Relaxed point defects in LuPO4 (I41/a)

Each is one defect in a periodic cell, named by the atoms that it adds and removes. Nearby atoms may have rearranged, and its site needn't be the most stable one. Unless it was free, the lattice is the bulk crystal's, which may come from another functional.

One interstitial Ag atom (AgLu16O64P16, charge +1), loosely relaxed in r2SCAN:
97
Lattice="-9.5254 0 0 0 -9.5254 0 -4.7627 -4.7627 11.0026" pbc="T T T"
O -6.329 -1.649 0.159
O -3.397 -5.52 0.396
O -1.118 -6.598 0.545
O -8.296 -5.322 0.533
O -1.164 -1.827 0.513
O -8.504 -0.506 0.509
O -3.401 -0.54 0.525
O -5.904 -6.403 0.621
Lu -4.767 -4.19 1.198
P -7.316 -1.12 1.226
Lu -4.75 -8.239 1.324
P -2.287 -6.028 1.342
Lu -9.528 -3.588 1.342
Lu -9.523 -8.307 1.374
P -7.185 -5.926 1.393
P -2.254 -1.187 1.365
Ag -4.916 -1.725 1.706
O -6.593 -9.526 2.049
O -1.789 -4.823 2.147
O -7.755 -2.311 2.091
O -1.696 -9.558 2.207
O -2.947 -7.156 2.159
O -7.745 -7.119 2.165
O -2.844 -2.342 2.219
O -6.616 -4.777 2.252
O -4.149 -4.849 3.246
O -8.867 -9.558 3.305
O -10.141 -7.116 3.299
O -5.373 -7.122 3.289
O -8.95 -4.803 3.273
O -10.077 -2.358 3.309
O -4.19 -9.582 3.395
O -5.391 -2.389 3.664
P -9.49 -10.712 4.123
Lu -7.152 -8.316 4.139
Lu -2.362 -8.346 4.139
P -9.539 -5.951 4.112
P -4.765 -5.971 4.122
Lu -2.372 -3.559 4.126
Lu -7.191 -3.584 4.158
P -4.756 -10.681 4.347
O -10.652 -10.099 4.931
O -8.364 -6.551 4.918
O -3.601 -6.567 4.93
O -10.698 -5.34 4.926
O -5.908 -5.332 4.928
O -8.334 -11.313 4.955
O -3.544 -11.278 5.067
O -5.917 -10.019 5.086
O -8.356 -8.923 6.034
O -10.675 -7.715 6.024
O -8.386 -4.205 6.024
O -3.628 -4.175 6.032
O -10.684 -2.963 6.028
O -3.607 -8.918 6.061
O -5.918 -7.679 6.053
O -5.955 -2.961 6.112
P -9.52 -8.323 6.845
P -9.536 -3.588 6.84
Lu -11.888 -10.701 6.885
Lu -7.146 -10.703 6.886
P -4.772 -8.311 6.876
Lu -11.925 -5.953 6.857
Lu -7.138 -5.949 6.867
P -4.769 -3.568 6.884
O -8.91 -11.964 7.66
O -4.144 -11.948 7.706
O -10.117 -9.494 7.655
O -5.386 -9.462 7.697
O -8.913 -7.168 7.673
O -4.165 -7.153 7.689
O -10.147 -4.734 7.67
O -5.359 -4.74 7.694
O -11.293 -11.918 8.748
O -11.305 -7.215 8.702
O -6.543 -11.926 8.802
O -12.529 -9.508 8.754
O -7.769 -9.491 8.769
O -6.565 -7.177 8.816
O -12.486 -4.723 8.827
O -7.747 -4.734 8.76
Lu -9.505 -10.779 9.488
Lu -9.543 -5.963 9.537
P -11.89 -13.06 9.604
P -7.135 -13.111 9.594
Lu -4.753 -10.711 9.583
P -7.158 -8.352 9.618
P -11.936 -8.333 9.554
Lu -4.786 -5.944 9.577
O -5.979 -13.707 10.416
O -10.694 -13.578 10.426
O -8.309 -12.526 10.402
O -13.019 -12.429 10.439
O -6.003 -8.974 10.43
O -10.774 -8.95 10.373
O -13.111 -7.742 10.363
O -8.329 -7.784 10.46

One interstitial Ag atom (AgLu16O64P16, charge +3), loosely relaxed in r2SCAN:
97
Lattice="-9.5254 0 0 0 -9.5254 0 -4.7627 -4.7627 11.0026" pbc="T T T"
O -3.388 -5.368 0.445
O -6.111 -1.602 0.387
O -1.146 -6.603 0.542
O -1.211 -1.781 0.534
O -6.113 -6.523 0.558
O -8.422 -5.312 0.561
O -3.621 -0.766 0.632
O -8.394 -0.541 0.562
Lu -4.685 -2.883 1.156
Lu -9.603 -8.404 1.349
P -7.225 -1.124 1.347
Lu -4.727 -8.507 1.36
P -7.411 -6.042 1.386
P -2.254 -5.991 1.37
Lu -9.548 -3.509 1.36
P -2.322 -1.208 1.402
Ag -4.927 -5.436 1.742
O -7.697 -2.36 2.136
O -6.556 -9.548 2.193
O -1.817 -9.524 2.176
O -7.874 -7.243 2.154
O -3.012 -7.092 2.155
O -1.758 -4.811 2.195
O -2.866 -2.37 2.253
O -6.75 -4.995 2.364
O -8.931 -9.568 3.283
O -4.142 -9.567 3.301
O -10.179 -7.103 3.297
O -8.934 -4.792 3.292
O -10.093 -2.352 3.297
O -5.336 -2.332 3.256
O -5.373 -7.138 3.409
O -4.148 -4.853 3.474
P -9.519 -10.713 4.128
P -4.747 -10.718 4.139
P -9.538 -5.966 4.123
Lu -7.191 -8.392 4.162
Lu -2.356 -8.359 4.17
Lu -2.326 -3.551 4.177
Lu -7.164 -3.52 4.187
P -4.79 -6.047 4.343
O -8.35 -11.302 4.945
O -3.6 -11.338 4.947
O -10.685 -10.112 4.933
O -5.917 -10.122 4.936
O -8.357 -6.57 4.904
O -10.675 -5.339 4.952
O -3.584 -6.616 5.059
O -5.936 -5.351 5.051
O -8.368 -8.946 6.047
O -10.682 -7.723 6.038
O -5.895 -7.727 6.045
O -8.366 -4.176 6.034
O -5.905 -2.961 6.043
O -10.667 -2.933 6.026
O -3.601 -8.97 6.056
O -3.599 -4.194 6.053
P -9.515 -3.544 6.842
Lu -11.912 -10.711 6.877
Lu -7.115 -10.712 6.869
P -9.525 -8.326 6.857
P -4.744 -8.338 6.882
Lu -11.889 -5.955 6.904
Lu -7.151 -5.958 6.892
P -4.755 -3.574 6.877
O -8.896 -11.926 7.672
O -4.151 -11.941 7.695
O -10.138 -9.477 7.685
O -5.359 -9.492 7.699
O -8.92 -7.156 7.663
O -4.123 -7.187 7.696
O -10.144 -4.69 7.665
O -5.367 -4.723 7.701
O -7.745 -9.475 8.748
O -11.285 -11.906 8.769
O -6.556 -11.927 8.822
O -11.284 -7.183 8.796
O -6.49 -7.175 8.756
O -12.491 -4.707 8.832
O -7.76 -4.724 8.778
O -12.484 -9.501 8.852
Lu -9.503 -10.694 9.483
Lu -9.567 -5.86 9.462
P -7.152 -13.104 9.617
P -11.896 -13.045 9.611
Lu -4.778 -10.703 9.572
P -11.899 -8.317 9.648
P -7.125 -8.319 9.557
Lu -4.748 -5.942 9.576
O -8.295 -7.677 10.333
O -6.01 -13.734 10.438
O -10.723 -13.598 10.444
O -6.016 -8.94 10.434
O -13.069 -7.703 10.45
O -8.316 -12.539 10.467
O -13.033 -12.419 10.452
O -10.734 -8.881 10.519

One interstitial Ag atom (AgLu16O64P16, charge -1), loosely relaxed in r2SCAN:
97
Lattice="-9.5254 0 0 0 -9.5254 0 -4.7627 -4.7627 11.0026" pbc="T T T"
O -0.9 -1.526 0.388
O -3.442 -0.455 0.413
O -1.22 -6.615 0.519
O -8.305 -5.36 0.541
O -8.175 -0.469 0.456
O -5.976 -6.549 0.593
O -3.503 -5.367 0.554
O -5.906 -1.71 0.552
P -2.232 -1.119 1.192
Lu -9.513 -8.378 1.335
Lu -9.4 -3.555 1.339
Ag -2.579 -3.325 1.275
P -7.113 -1.126 1.32
Lu -4.754 -8.391 1.375
P -2.388 -6.08 1.362
P -7.182 -6.018 1.382
Lu -5.167 -3.474 1.7
O -7.748 -2.34 2.035
O -1.741 -9.498 2.135
O -6.522 -9.553 2.212
O -7.798 -7.184 2.158
O -3.037 -7.213 2.153
O -1.745 -5.024 2.283
O -6.674 -4.881 2.3
O -3.751 -2.215 3
O -8.901 -9.62 3.275
O -10.158 -7.172 3.312
O -5.426 -7.105 3.303
O -8.988 -4.827 3.283
O -4.212 -4.821 3.32
O -10.144 -2.391 3.286
O -4.215 -9.486 3.379
O -5.84 -2.375 3.533
P -4.71 -10.858 4.066
P -9.541 -10.752 4.102
Lu -7.083 -8.423 4.134
Lu -2.421 -8.394 4.097
P -9.561 -5.998 4.114
P -4.787 -5.987 4.139
Lu -2.476 -3.518 4.23
Lu -7.296 -3.693 4.257
O -10.709 -10.142 4.907
O -8.353 -6.566 4.898
O -3.608 -6.593 4.92
O -8.409 -11.365 4.951
O -5.87 -10.093 4.975
O -10.687 -5.377 4.968
O -5.921 -5.372 4.991
O -3.714 -11.332 5.212
O -8.366 -8.968 6.009
O -10.668 -7.75 6.023
O -3.529 -8.917 6.057
O -5.882 -7.734 6.056
O -8.413 -4.22 6.09
O -3.611 -4.232 6.077
O -10.705 -2.967 6.091
O -5.948 -3.028 6.122
Lu -7.069 -10.721 6.785
P -9.504 -8.338 6.837
Lu -11.862 -5.983 6.847
Lu -11.921 -10.706 6.888
P -4.706 -8.338 6.85
Lu -7.12 -5.968 6.853
P -9.541 -3.559 6.91
P -4.756 -3.598 6.902
O -8.888 -7.158 7.617
O -4.124 -11.996 7.745
O -8.9 -11.922 7.678
O -10.11 -9.468 7.697
O -5.288 -9.506 7.675
O -4.084 -7.181 7.67
O -5.349 -4.77 7.708
O -10.14 -4.719 7.729
O -6.518 -11.896 8.729
O -7.679 -9.519 8.658
O -6.448 -7.169 8.672
O -11.238 -11.896 8.807
O -12.474 -9.493 8.827
O -11.244 -7.18 8.808
O -12.451 -4.692 8.782
O -7.733 -4.696 8.752
P -7.091 -8.333 9.434
Lu -4.663 -5.903 9.53
P -11.852 -13.062 9.611
P -7.123 -13.048 9.556
Lu -9.481 -10.651 9.626
Lu -4.749 -10.743 9.593
P -11.868 -8.326 9.633
Lu -9.476 -5.921 9.599
O -8.301 -7.734 10.167
O -5.933 -13.62 10.342
O -5.958 -8.921 10.33
O -10.695 -13.666 10.43
O -13.01 -12.445 10.419
O -8.273 -12.419 10.374
O -13.028 -7.699 10.427
O -10.752 -8.916 10.518

One interstitial Ag atom (AgLu16O64P16, charge -3), loosely relaxed in r2SCAN:
97
Lattice="-9.5254 0 0 0 -9.5254 0 -4.7627 -4.7627 11.0026" pbc="T T T"
Ag -3.132 -0.318 0.241
O -8.256 -0.534 0.439
O -1.341 -6.609 0.461
O -6.046 -6.485 0.464
O -8.375 -5.392 0.505
O -5.97 -1.727 0.46
O -3.564 -5.238 0.56
O -0.965 -1.858 0.999
Lu -9.528 -8.339 1.264
Lu -4.931 -8.195 1.329
P -2.449 -5.969 1.341
P -7.202 -5.948 1.332
P -7.144 -1.173 1.285
Lu -9.51 -3.69 1.422
Lu -4.817 -3.54 1.357
P -2.235 -1.464 1.889
O -1.726 -9.102 1.985
O -7.731 -7.16 2.118
O -3.159 -7.059 2.15
O -6.595 -4.788 2.135
O -7.718 -2.357 2.065
O -6.578 -9.561 2.165
O -1.683 -4.987 2.228
O -2.943 -2.916 2.155
O -8.833 -5.001 3.233
O -9.007 -9.677 3.269
O -4.206 -9.56 3.3
O -10.11 -7.199 3.295
O -5.485 -7.14 3.321
O -4.23 -4.842 3.288
O -5.419 -2.321 3.288
O -1.843 -10.866 3.414
O -9.66 -2.787 3.602
Lu -2.295 -8.519 3.966
P -4.806 -10.709 4.132
Lu -7.24 -8.437 4.12
P -9.531 -6.038 4.102
P -4.835 -5.982 4.115
Lu -2.399 -3.626 4.105
Lu -7.317 -3.501 4.076
P -9.58 -10.821 4.164
O -3.665 -6.611 4.909
O -10.686 -5.39 4.893
O -5.996 -5.343 4.911
O -3.712 -11.345 5
O -8.236 -11.192 4.971
O -5.935 -10.075 4.961
O -8.395 -6.639 4.96
O -10.451 -10.124 5.267
O -8.495 -4.174 5.918
O -10.704 -7.718 6.013
O -5.952 -7.726 6.034
O -3.66 -4.207 5.988
O -10.814 -2.993 6.009
O -5.992 -2.999 6.018
O -3.629 -8.957 6.057
O -8.344 -8.908 6.121
Lu -11.941 -10.705 6.847
P -4.802 -8.349 6.843
Lu -11.99 -5.996 6.769
Lu -7.183 -5.922 6.809
P -9.609 -3.554 6.782
P -4.817 -3.599 6.816
Lu -7.182 -10.757 6.881
P -9.554 -8.31 6.851
O -4.207 -11.965 7.636
O -9.027 -11.885 7.551
O -5.374 -4.793 7.606
O -10.243 -4.714 7.587
O -5.424 -9.488 7.681
O -10.193 -9.394 7.735
O -4.203 -7.194 7.67
O -8.97 -7.125 7.654
O -7.847 -4.601 8.439
O -6.601 -11.974 8.74
O -11.336 -11.909 8.701
O -11.419 -7.178 8.744
O -12.552 -4.707 8.722
O -12.588 -9.516 8.798
O -7.78 -9.441 8.788
O -6.573 -7.114 8.832
Lu -9.661 -5.872 9.435
P -11.964 -13.049 9.524
P -7.349 -13.157 9.588
Lu -4.928 -10.769 9.571
Lu -9.627 -10.584 9.553
P -11.999 -8.333 9.591
P -7.201 -8.287 9.63
Lu -4.751 -5.941 9.589
O -5.875 -13.732 10.2
O -8.448 -12.157 10.201
O -13.1 -12.418 10.33
O -10.827 -13.637 10.366
O -10.839 -8.881 10.433
O -13.136 -7.736 10.43
O -8.39 -7.67 10.386
O -6.048 -8.895 10.456

One interstitial Ag atom (AgLu16O64P16, charge -2, atomic moments summing to 0.8 μB), loosely relaxed in r2SCAN:
97
Lattice="-9.5254 0 0 0 -9.5254 0 -4.7627 -4.7627 11.0026" pbc="T T T"
O -6.079 -1.814 0.401
Ag -3.668 -0.775 0.401
O -8.265 -0.503 0.439
O -1.304 -6.619 0.459
O -6.029 -6.496 0.451
O -8.365 -5.384 0.509
O -3.55 -5.322 0.532
O -0.884 -1.76 0.93
Lu -9.478 -8.294 1.284
P -2.417 -5.999 1.348
P -7.172 -5.926 1.32
Lu -4.743 -3.531 1.349
P -7.167 -1.179 1.277
Lu -4.904 -8.182 1.391
Lu -9.539 -3.668 1.418
P -2.083 -1.249 1.837
O -1.688 -9.128 1.964
O -6.556 -9.578 2.143
O -7.7 -7.141 2.113
O -6.562 -4.765 2.114
O -2.832 -2.815 2.084
O -7.755 -2.337 2.086
O -3.101 -7.085 2.18
O -1.688 -4.977 2.214
O -8.819 -4.984 3.224
O -8.974 -9.657 3.284
O -4.177 -9.524 3.316
O -10.093 -7.189 3.292
O -5.471 -7.101 3.316
O -4.199 -4.811 3.277
O -5.383 -2.304 3.258
O -1.776 -10.801 3.407
O -9.677 -2.771 3.589
Lu -2.277 -8.498 4.01
P -4.789 -10.691 4.115
Lu -7.225 -8.402 4.113
P -9.52 -6.018 4.098
P -4.822 -5.943 4.108
Lu -2.382 -3.557 4.06
Lu -7.304 -3.486 4.061
P -9.584 -10.799 4.168
O -5.936 -10.068 4.934
O -3.659 -6.585 4.903
O -10.677 -5.362 4.875
O -5.977 -5.312 4.919
O -3.692 -11.322 4.985
O -8.256 -11.204 4.991
O -8.39 -6.617 4.967
O -10.448 -10.089 5.279
O -10.704 -7.722 6.017
O -5.961 -7.71 6.012
O -8.448 -4.165 5.974
O -3.664 -4.188 6.007
O -5.984 -2.962 6.009
O -10.775 -2.944 5.996
O -8.337 -8.897 6.118
O -3.629 -8.925 6.065
Lu -12.021 -5.992 6.73
Lu -11.947 -10.695 6.847
Lu -7.178 -10.718 6.837
P -4.814 -8.322 6.838
Lu -7.182 -5.936 6.826
P -4.824 -3.571 6.819
P -9.602 -3.538 6.779
P -9.559 -8.329 6.858
O -10.261 -4.701 7.549
O -8.995 -11.926 7.626
O -4.219 -11.94 7.644
O -5.422 -4.729 7.647
O -5.439 -9.466 7.666
O -10.169 -9.431 7.747
O -4.246 -7.152 7.665
O -8.978 -7.133 7.658
O -6.596 -11.952 8.729
O -11.356 -11.908 8.705
O -11.471 -7.252 8.681
O -12.546 -4.741 8.738
O -7.885 -4.69 8.658
O -12.622 -9.547 8.784
O -7.76 -9.493 8.798
O -6.579 -7.137 8.817
Lu -9.876 -5.905 9.323
P -7.228 -13.12 9.527
P -11.99 -13.048 9.524
Lu -9.556 -10.69 9.581
Lu -4.891 -10.699 9.573
P -12.005 -8.383 9.581
P -7.205 -8.305 9.614
Lu -4.786 -5.964 9.631
O -6.072 -13.788 10.297
O -13.174 -12.441 10.296
O -10.851 -13.607 10.375
O -8.346 -12.457 10.367
O -10.822 -8.947 10.374
O -13.139 -7.761 10.415
O -8.412 -7.715 10.356
O -6.054 -8.88 10.468

One interstitial Ag atom (AgLu16O64P16, atomic moments summing to 0.8 μB), loosely relaxed in r2SCAN:
97
Lattice="-9.5254 0 0 0 -9.5254 0 -4.7627 -4.7627 11.0026" pbc="T T T"
O -6.153 -1.627 0.37
O -8.325 -5.286 0.534
O -6.163 -6.643 0.568
O -0.898 -6.637 0.609
O -1.233 -1.814 0.563
O -3.61 -0.731 0.645
O -8.419 -0.55 0.558
P -2.179 -6.029 1.199
Lu -4.78 -8.411 1.331
Lu -9.516 -3.556 1.348
Lu -4.759 -2.937 1.275
P -7.237 -1.123 1.334
Lu -9.522 -8.388 1.414
P -7.27 -5.954 1.416
P -2.339 -1.205 1.423
Ag -4.528 -5.451 1.587
O -2.905 -7.166 2.026
O -1.75 -4.821 2.068
O -7.725 -2.329 2.149
O -6.576 -9.524 2.161
O -1.776 -9.549 2.207
O -7.861 -7.11 2.245
O -6.692 -4.833 2.296
O -2.906 -2.338 2.298
O -8.901 -9.555 3.331
O -4.17 -9.544 3.318
O -9.001 -4.777 3.34
O -10.093 -2.339 3.295
O -5.394 -2.292 3.314
O -10.195 -7.117 3.355
O -5.335 -7.083 3.385
O -4.125 -4.754 3.662
P -9.513 -10.717 4.139
Lu -7.157 -3.593 4.142
P -4.773 -10.688 4.166
Lu -7.17 -8.306 4.153
Lu -2.386 -8.345 4.153
P -9.576 -5.952 4.152
Lu -2.347 -3.555 4.169
P -4.768 -5.975 4.324
O -10.691 -10.115 4.938
O -8.356 -11.33 4.956
O -3.624 -11.325 4.967
O -5.937 -10.082 4.965
O -8.405 -6.554 4.958
O -10.733 -5.348 4.981
O -3.621 -6.648 5.087
O -5.977 -5.391 5.069
O -8.394 -8.943 6.037
O -10.712 -7.739 6.049
O -10.678 -2.934 6.047
O -3.616 -8.98 6.07
O -5.936 -7.748 6.074
O -8.381 -4.174 6.056
O -3.582 -4.172 6.132
O -5.912 -2.963 6.055
Lu -11.92 -10.713 6.899
Lu -7.148 -10.71 6.881
P -4.77 -8.354 6.887
P -9.547 -8.334 6.862
Lu -11.925 -5.957 6.9
Lu -7.166 -5.959 6.891
P -4.768 -3.566 6.903
P -9.527 -3.544 6.87
O -8.921 -11.92 7.695
O -4.181 -11.921 7.718
O -10.148 -9.485 7.695
O -5.375 -9.515 7.694
O -8.95 -7.158 7.666
O -4.167 -7.194 7.704
O -10.159 -4.694 7.685
O -5.39 -4.715 7.719
O -7.745 -9.405 8.677
O -7.767 -4.762 8.745
O -6.586 -11.954 8.844
O -11.313 -11.914 8.793
O -12.531 -9.472 8.806
O -11.312 -7.158 8.753
O -6.54 -7.124 8.762
O -12.527 -4.724 8.807
Lu -9.568 -5.895 9.509
P -11.93 -13.07 9.611
P -7.193 -13.142 9.614
Lu -4.759 -10.723 9.616
Lu -9.51 -10.635 9.63
P -11.927 -8.297 9.605
P -7.114 -8.314 9.562
Lu -4.79 -5.94 9.6
O -5.896 -8.867 10.337
O -10.772 -13.674 10.42
O -8.419 -12.674 10.414
O -13.093 -12.488 10.429
O -10.767 -8.864 10.436
O -13.072 -7.665 10.42
O -8.274 -7.72 10.394
O -6.063 -13.76 10.458
O -7.703 -10.411 10.943

One interstitial Ag atom (AgLu16O64P16, charge +2, atomic moments summing to 0.9 μB), loosely relaxed in r2SCAN:
97
Lattice="-9.5254 0 0 0 -9.5254 0 -4.7627 -4.7627 11.0026" pbc="T T T"
O -6.216 -1.737 0.312
O -3.418 -5.526 0.394
O -1.133 -6.6 0.548
O -8.311 -5.345 0.525
O -1.128 -1.825 0.527
O -3.409 -0.581 0.532
O -8.429 -0.526 0.512
O -5.911 -6.392 0.612
Lu -4.816 -4.215 1.159
Lu -4.785 -8.184 1.332
P -2.3 -6.021 1.341
Lu -9.511 -3.609 1.347
P -7.286 -1.145 1.29
Lu -9.479 -8.29 1.353
P -7.197 -5.93 1.387
P -2.177 -1.147 1.368
Ag -4.717 -1.673 1.738
O -6.543 -9.564 2.098
O -1.807 -4.803 2.137
O -7.757 -2.326 2.138
O -1.671 -9.494 2.171
O -7.727 -7.134 2.159
O -2.961 -7.139 2.171
O -6.641 -4.773 2.239
O -2.804 -2.258 2.272
O -4.175 -4.819 3.238
O -8.866 -9.562 3.296
O -10.131 -7.111 3.284
O -5.382 -7.106 3.283
O -8.952 -4.801 3.276
O -10.087 -2.357 3.296
O -4.172 -9.554 3.409
O -5.416 -2.318 3.555
P -9.498 -10.71 4.117
Lu -7.161 -8.311 4.149
Lu -2.351 -8.31 4.148
P -9.536 -5.955 4.111
P -4.775 -5.952 4.116
Lu -2.364 -3.586 4.147
Lu -7.203 -3.581 4.159
P -4.758 -10.647 4.35
O -10.674 -10.099 4.909
O -8.367 -6.552 4.92
O -3.607 -6.549 4.918
O -10.699 -5.351 4.926
O -5.921 -5.324 4.925
O -8.352 -11.316 4.956
O -3.582 -11.307 5.055
O -5.933 -10.024 5.081
O -8.364 -8.929 6.031
O -3.622 -8.927 6.048
O -10.682 -7.715 6.029
O -5.922 -7.679 6.048
O -8.388 -4.206 6.021
O -3.625 -4.179 6.03
O -10.688 -2.964 6.023
O -5.939 -2.949 6.067
P -9.526 -8.33 6.845
P -9.539 -3.59 6.835
Lu -11.9 -10.705 6.878
Lu -7.156 -10.705 6.888
P -4.78 -8.315 6.872
Lu -11.938 -5.954 6.852
Lu -7.137 -5.952 6.867
P -4.772 -3.566 6.869
O -8.913 -11.969 7.658
O -4.155 -11.946 7.696
O -10.128 -9.501 7.651
O -5.4 -9.464 7.691
O -8.919 -7.177 7.673
O -4.166 -7.161 7.688
O -10.156 -4.737 7.661
O -5.374 -4.729 7.684
O -12.552 -9.498 8.74
O -11.31 -7.199 8.724
O -11.296 -11.929 8.758
O -6.557 -11.941 8.808
O -7.774 -9.485 8.777
O -6.569 -7.17 8.83
O -12.495 -4.73 8.812
O -7.763 -4.746 8.76
Lu -9.499 -10.789 9.468
P -11.94 -8.341 9.545
Lu -9.556 -5.965 9.501
P -11.901 -13.074 9.602
P -7.148 -13.127 9.596
Lu -4.774 -10.712 9.571
P -7.16 -8.349 9.627
Lu -4.769 -5.95 9.562
O -10.774 -8.978 10.338
O -6 -13.737 10.426
O -10.725 -13.623 10.441
O -8.322 -12.556 10.417
O -13.036 -12.443 10.43
O -6.001 -8.967 10.438
O -13.08 -7.735 10.39
O -8.33 -7.781 10.482
